Relaxed structures: FrRb2Ag3Sb2

In FrRb2Ag3Sb2, every Rb atom was replaced by Na, K or Cs. Each began in the structure of FrRb2Ag3Sb2, and the atoms and the lattice relaxed within its symmetry.

FrRb2Ag3Sb2 (R-3m), relaxed in BEEF-vdW (VASP):
{"group": "R-3m", "cell": {"a": 6.683, "c": 23.53}, "sites": [["Ag", "9d", 0, 0.5, 0.5], ["Fr", "3a", 0, 0, 0], ["Rb", "6c", 0, 0, 0.4142], ["Sb", "6c", 0, 0, 0.2509]]}

FrNa2Ag3Sb2 (R-3m), relaxed in r2SCAN (VASP) (doubtful: it relaxed to a cell whose proportions differ from the given one's by over 8%):
{"group": "R-3m", "cell": {"a": 5.77, "c": 26.56}, "sites": [["Ag", "9d", 0, 0.5, 0.5], ["Fr", "3a", 0, 0, 0], ["Na", "6c", 0, 0, 0.4327], ["Sb", "6c", 0, 0, 0.2486]]}

FrNa2Ag3Sb2 (R-3m), relaxed in HSE06 (VASP):
{"group": "R-3m", "cell": {"a": 5.842, "c": 26.274}, "sites": [["Ag", "9d", 0, 0.5, 0.5], ["Fr", "3a", 0, 0, 0], ["Na", "6c", 0, 0, 0.4309], ["Sb", "6c", 0, 0, 0.2488]]}

FrK2Ag3Sb2 (R-3m), relaxed in HSE06 (VASP):
{"group": "R-3m", "cell": {"a": 6.384, "c": 23.24}, "sites": [["Ag", "9d", 0, 0.5, 0.5], ["Fr", "3a", 0, 0, 0], ["K", "6c", 0, 0, 0.4128], ["Sb", "6c", 0, 0, 0.2524]]}

FrCs2Ag3Sb2 (R-3m), relaxed in BEEF-vdW (VASP):
{"group": "R-3m", "cell": {"a": 6.928, "c": 23.653}, "sites": [["Ag", "9d", 0, 0.5, 0.5], ["Cs", "6c", 0, 0, 0.4135], ["Fr", "3a", 0, 0, 0], ["Sb", "6c", 0, 0, 0.2472]]}

FrCs2Ag3Sb2 (R-3m), relaxed in r2SCAN (VASP):
{"group": "R-3m", "cell": {"a": 6.739, "c": 23.222}, "sites": [["Ag", "9d", 0, 0.5, 0.5], ["Cs", "6c", 0, 0, 0.4138], ["Fr", "3a", 0, 0, 0], ["Sb", "6c", 0, 0, 0.2475]]}

FrCs2Ag3Sb2 (R-3m), relaxed in HSE06 (VASP):
{"group": "R-3m", "cell": {"a": 6.804, "c": 23.34}, "sites": [["Ag", "9d", 0, 0.5, 0.5], ["Cs", "6c", 0, 0, 0.4123], ["Fr", "3a", 0, 0, 0], ["Sb", "6c", 0, 0, 0.2465]]}

FrK2Ag3Sb2 (R-3m), held on the lattice of FrRb2Ag3Sb2, relaxed in PBEsol (VASP):
{"group": "R-3m", "cell": {"a": 6.376, "c": 22.899}, "sites": [["Ag", "9d", 0, 0.5, 0.5], ["Fr", "3a", 0, 0, 0], ["K", "6c", 0, 0, 0.4143], ["Sb", "6c", 0, 0, 0.2526]]}

FrK2Ag3Sb2 (R-3m), held on the lattice of FrRb2Ag3Sb2, relaxed in r2SCAN (VASP):
{"group": "R-3m", "cell": {"a": 6.495, "c": 23.219}, "sites": [["Ag", "9d", 0, 0.5, 0.5], ["Fr", "3a", 0, 0, 0], ["K", "6c", 0, 0, 0.4138], ["Sb", "6c", 0, 0, 0.2514]]}

FrK2Ag3Sb2 (R-3m), held on the lattice of FrRb2Ag3Sb2, relaxed in HSE06 (VASP):
{"group": "R-3m", "cell": {"a": 6.566, "c": 23.303}, "sites": [["Ag", "9d", 0, 0.5, 0.5], ["Fr", "3a", 0, 0, 0], ["K", "6c", 0, 0, 0.4126], ["Sb", "6c", 0, 0, 0.2505]]}
